Relaxed structures from a DFT study of atomic Co adsorbed on Co/Si-terminated CoSi(100) precovered with 6.8 SiCl per nm²

They can include metastable forms and reference structures, such as a clean host or a free molecule. Learned potentials proposed many of the starting structures, and made any amorphous part.

A slab (Cl8Co49Si56), relaxed in rev-vdW-DF2 with the first 48 atoms held:
113
Lattice="12.4992 0 0 -3.1248 9.3744 0 0 0 25" pbc="T T F"
Co 0 2.219 6
Co 6.25 2.219 6
Co 3.125 5.344 6
Co 9.374 5.344 6
Co 0 8.469 6
Co 6.25 8.469 6
Si 0.983 0 6.055
Si 7.232 0 6.055
Si 4.107 3.125 6.055
Si 10.357 3.125 6.055
Si 0.983 6.25 6.055
Si 7.232 6.25 6.055
Si 4.687 0.58 6.874
Si 10.937 0.58 6.874
Co 2.468 1.562 6.929
Co 8.718 1.562 6.929
Si 1.562 3.704 6.874
Si 7.812 3.704 6.874
Co -0.657 4.687 6.929
Co 5.593 4.687 6.929
Si -1.562 6.829 6.874
Si 4.687 6.829 6.874
Co 2.468 7.812 6.929
Co 8.718 7.812 6.929
Co 4.687 2.468 8.21
Co 10.937 2.468 8.21
Co 1.562 5.593 8.21
Co 7.812 5.593 8.21
Co -1.562 8.718 8.21
Co 4.687 8.718 8.21
Si 0.58 1.562 8.264
Si 6.829 1.562 8.264
Si 3.704 4.687 8.264
Si 9.954 4.687 8.264
Si 0.58 7.812 8.264
Si 6.829 7.812 8.264
Co 5.344 0 9.139
Co 11.594 0 9.139
Si 3.125 0.983 9.084
Si 9.374 0.983 9.084
Co 2.219 3.125 9.139
Co 8.469 3.125 9.139
Si 0 4.107 9.084
Si 6.25 4.107 9.084
Co -0.906 6.25 9.139
Co 5.344 6.25 9.139
Si 3.125 7.232 9.084
Si 9.374 7.232 9.084
Co -0.006 2.237 10.391
Co 6.268 2.202 10.412
Co 3.098 5.342 10.445
Co 9.39 5.352 10.415
Co 0.007 8.444 10.445
Co 6.248 8.465 10.422
Si 4.119 3.12 10.46
Si 10.356 3.15 10.456
Si 7.232 6.269 10.486
Si -2.133 9.336 10.49
Si 4.106 9.359 10.49
Si 0.959 6.245 10.55
Si 4.722 0.534 11.287
Si 10.922 0.575 11.287
Co 8.732 1.546 11.307
Co 2.501 1.565 11.297
Si 1.574 3.719 11.316
Si 7.82 3.694 11.261
Co 5.602 4.673 11.333
Si -1.577 6.827 11.349
Si 4.688 6.806 11.327
Co -0.621 4.683 11.378
Co 2.446 7.77 11.417
Co 8.698 7.822 11.359
Si 0.592 1.629 12.514
Co 4.743 2.423 12.589
Co 10.932 2.468 12.571
Co 7.818 5.584 12.588
Co 4.699 8.683 12.604
Si 3.725 4.664 12.678
Si 9.926 4.67 12.699
Co -1.563 8.718 12.69
Si 6.888 1.474 12.817
Si 6.837 7.896 12.825
Co 1.534 5.458 12.864
Si 0.581 7.697 12.994
Si 3.208 0.807 13.352
Co 8.485 3.04 13.422
Si 6.342 3.91 13.415
Co 11.635 0.134 13.523
Si 9.385 0.929 13.514
Co 2.185 9.315 13.521
Co -1.068 6.139 13.583
Co 5.398 6.162 13.598
Si 3.148 7.219 13.606
Si 9.331 7.298 13.603
Co 2.374 2.958 13.69
Si -0.151 4.056 13.69
Si 1.187 0.972 14.791
Si 11.581 2.082 14.855
Si 4.454 2.91 14.897
Si 2.176 4.78 15.037
Si 7.263 6.405 14.96
Si 8.406 4.183 15.284
Si 10.211 5.779 15.412
Co 6.02 4.495 15.525
Si 4.202 5.865 15.511
Cl 5.183 0.824 15.682
Cl 7.326 7.808 16.518
Cl 1.743 0.235 16.65
Cl 10.576 2.231 16.695
Cl 1.081 4.7 16.809
Cl 7.328 3.56 17.126
Cl 4.074 7.014 17.235
Cl -1.958 6.29 17.384

A slab (Cl8Co49Si56), relaxed in rev-vdW-DF2 with the first 48 atoms held:
113
Lattice="12.4992 0 0 -3.1248 9.3744 0 0 0 25" pbc="T T F"
Co 0 2.219 6
Co 6.25 2.219 6
Co 3.125 5.344 6
Co 9.374 5.344 6
Co 0 8.469 6
Co 6.25 8.469 6
Si 0.983 0 6.055
Si 7.232 0 6.055
Si 4.107 3.125 6.055
Si 10.357 3.125 6.055
Si 0.983 6.25 6.055
Si 7.232 6.25 6.055
Si 4.687 0.58 6.874
Si 10.937 0.58 6.874
Co 2.468 1.562 6.929
Co 8.718 1.562 6.929
Si 1.562 3.704 6.874
Si 7.812 3.704 6.874
Co -0.657 4.687 6.929
Co 5.593 4.687 6.929
Si -1.562 6.829 6.874
Si 4.687 6.829 6.874
Co 2.468 7.812 6.929
Co 8.718 7.812 6.929
Co 4.687 2.468 8.21
Co 10.937 2.468 8.21
Co 1.562 5.593 8.21
Co 7.812 5.593 8.21
Co -1.562 8.718 8.21
Co 4.687 8.718 8.21
Si 0.58 1.562 8.264
Si 6.829 1.562 8.264
Si 3.704 4.687 8.264
Si 9.954 4.687 8.264
Si 0.58 7.812 8.264
Si 6.829 7.812 8.264
Co 5.344 0 9.139
Co 11.594 0 9.139
Si 3.125 0.983 9.084
Si 9.374 0.983 9.084
Co 2.219 3.125 9.139
Co 8.469 3.125 9.139
Si 0 4.107 9.084
Si 6.25 4.107 9.084
Co -0.906 6.25 9.139
Co 5.344 6.25 9.139
Si 3.125 7.232 9.084
Si 9.374 7.232 9.084
Co -0.038 2.211 10.388
Co 6.272 2.22 10.421
Co 3.129 5.329 10.402
Co 9.369 5.349 10.444
Co 0.01 8.463 10.43
Co 6.255 8.473 10.435
Si 7.238 0.002 10.503
Si 4.126 3.102 10.469
Si 10.335 3.14 10.494
Si 0.973 6.25 10.496
Si 7.226 6.258 10.528
Si -2.14 9.35 10.479
Si 4.721 0.562 11.271
Si 10.918 0.573 11.314
Co 2.502 1.555 11.307
Si 1.549 3.663 11.255
Si 7.816 3.725 11.316
Co -0.664 4.667 11.334
Co 5.611 4.671 11.345
Si -1.564 6.84 11.3
Si 4.696 6.814 11.326
Co 2.487 7.763 11.334
Co 8.732 1.571 11.359
Co 8.708 7.804 11.356
Si 0.564 1.612 12.509
Co 4.718 2.428 12.637
Si 3.681 4.655 12.595
Co 1.517 5.438 12.569
Co 4.722 8.711 12.626
Co -1.541 8.754 12.645
Co 10.922 2.489 12.705
Co 7.851 5.637 12.735
Si 9.971 4.719 12.827
Si 0.603 7.818 12.808
Si 6.88 1.515 12.876
Si 6.859 7.837 12.918
Co -0.845 6.214 13.44
Co 2.21 9.324 13.388
Co 11.667 0.053 13.498
Si 3.252 0.83 13.458
Si 9.37 0.899 13.521
Co 8.453 3.087 13.493
Si 6.28 3.978 13.479
Si 9.489 7.221 13.532
Si -0.119 4.049 13.645
Co 5.375 6.195 13.574
Si 3.172 7.272 13.581
Co 2.195 2.904 13.691
Co 3.014 5.266 14.651
Si 1.118 0.899 14.778
Si 4.278 3.362 14.787
Si 11.414 1.889 14.92
Si 0.876 6.183 14.966
Si 8.349 4.402 15.232
Si 6.755 6.088 15.446
Si 1.435 3.87 15.538
Si 4.486 6.29 15.874
Cl 7.697 7.699 16.394
Cl 4.815 2.338 16.521
Cl 9.918 4.988 16.494
Cl 1.582 0.091 16.619
Cl 10.384 1.697 16.721
Cl 0.696 7.169 16.79
Cl 4.17 8.127 16.826
Cl 1.248 3.397 17.525

A slab (Cl8Co49Si56), relaxed in rev-vdW-DF2 with the first 48 atoms held:
113
Lattice="12.4992 0 0 -3.1248 9.3744 0 0 0 25" pbc="T T F"
Co 0 2.219 6
Co 6.25 2.219 6
Co 3.125 5.344 6
Co 9.374 5.344 6
Co 0 8.469 6
Co 6.25 8.469 6
Si 0.983 0 6.055
Si 7.232 0 6.055
Si 4.107 3.125 6.055
Si 10.357 3.125 6.055
Si 0.983 6.25 6.055
Si 7.232 6.25 6.055
Si 4.687 0.58 6.874
Si 10.937 0.58 6.874
Co 2.468 1.562 6.929
Co 8.718 1.562 6.929
Si 1.562 3.704 6.874
Si 7.812 3.704 6.874
Co -0.657 4.687 6.929
Co 5.593 4.687 6.929
Si -1.562 6.829 6.874
Si 4.687 6.829 6.874
Co 2.468 7.812 6.929
Co 8.718 7.812 6.929
Co 4.687 2.468 8.21
Co 10.937 2.468 8.21
Co 1.562 5.593 8.21
Co 7.812 5.593 8.21
Co -1.562 8.718 8.21
Co 4.687 8.718 8.21
Si 0.58 1.562 8.264
Si 6.829 1.562 8.264
Si 3.704 4.687 8.264
Si 9.954 4.687 8.264
Si 0.58 7.812 8.264
Si 6.829 7.812 8.264
Co 5.344 0 9.139
Co 11.594 0 9.139
Si 3.125 0.983 9.084
Si 9.374 0.983 9.084
Co 2.219 3.125 9.139
Co 8.469 3.125 9.139
Si 0 4.107 9.084
Si 6.25 4.107 9.084
Co -0.906 6.25 9.139
Co 5.344 6.25 9.139
Si 3.125 7.232 9.084
Si 9.374 7.232 9.084
Co 0.015 2.234 10.442
Co 6.264 2.204 10.409
Co 3.108 5.346 10.428
Co 9.392 5.332 10.414
Co 6.251 8.466 10.418
Si 0.979 0.01 10.49
Si 7.228 0.002 10.476
Si 4.114 3.122 10.46
Si 10.378 3.129 10.493
Si 0.971 6.252 10.524
Si 7.233 6.255 10.464
Co -0.004 8.452 10.452
Si 4.688 0.55 11.298
Si 10.951 0.597 11.284
Co 2.463 1.574 11.324
Co 8.749 1.557 11.307
Si 1.582 3.716 11.316
Si 7.834 3.661 11.264
Co 5.616 4.676 11.329
Si -1.573 6.836 11.312
Si 4.685 6.817 11.305
Co 8.717 7.8 11.315
Co -0.629 4.702 11.401
Co 2.454 7.795 11.38
Co 4.755 2.437 12.57
Co 7.796 5.515 12.555
Co 4.658 8.7 12.582
Co 11.042 2.49 12.69
Si 3.756 4.715 12.651
Si 9.932 4.72 12.689
Si 6.78 7.861 12.743
Co -1.555 8.69 12.693
Si 6.889 1.494 12.814
Co 1.588 5.552 12.784
Si 0.665 1.562 12.883
Si 0.625 7.734 12.915
Co 11.525 0.004 13.385
Si 3.145 0.908 13.41
Si 9.375 0.855 13.437
Si 6.332 3.899 13.436
Co 8.561 3.04 13.501
Si 0.058 4.013 13.546
Si 9.166 7.184 13.5
Co 2.147 9.352 13.525
Co 2.382 3.104 13.589
Co 5.412 6.184 13.578
Si 3.139 7.263 13.599
Co -1.03 6.181 13.682
Si -1.475 8.01 14.801
Si 10.454 2.791 14.874
Si 4.373 2.905 14.89
Si 2.217 4.834 14.998
Si 7.21 6.432 14.965
Si 8.338 4.341 15.28
Co 5.939 4.48 15.524
Si 10.659 5.109 15.517
Si 4.208 5.944 15.487
Cl 5.167 0.821 15.703
Cl 10.843 1.609 16.544
Cl 7.417 7.659 16.637
Cl -1.417 8.972 16.599
Cl 1.174 4.675 16.796
Cl 7.32 3.545 17.085
Cl 4.069 7.131 17.185
Cl -1.803 5.589 17.546
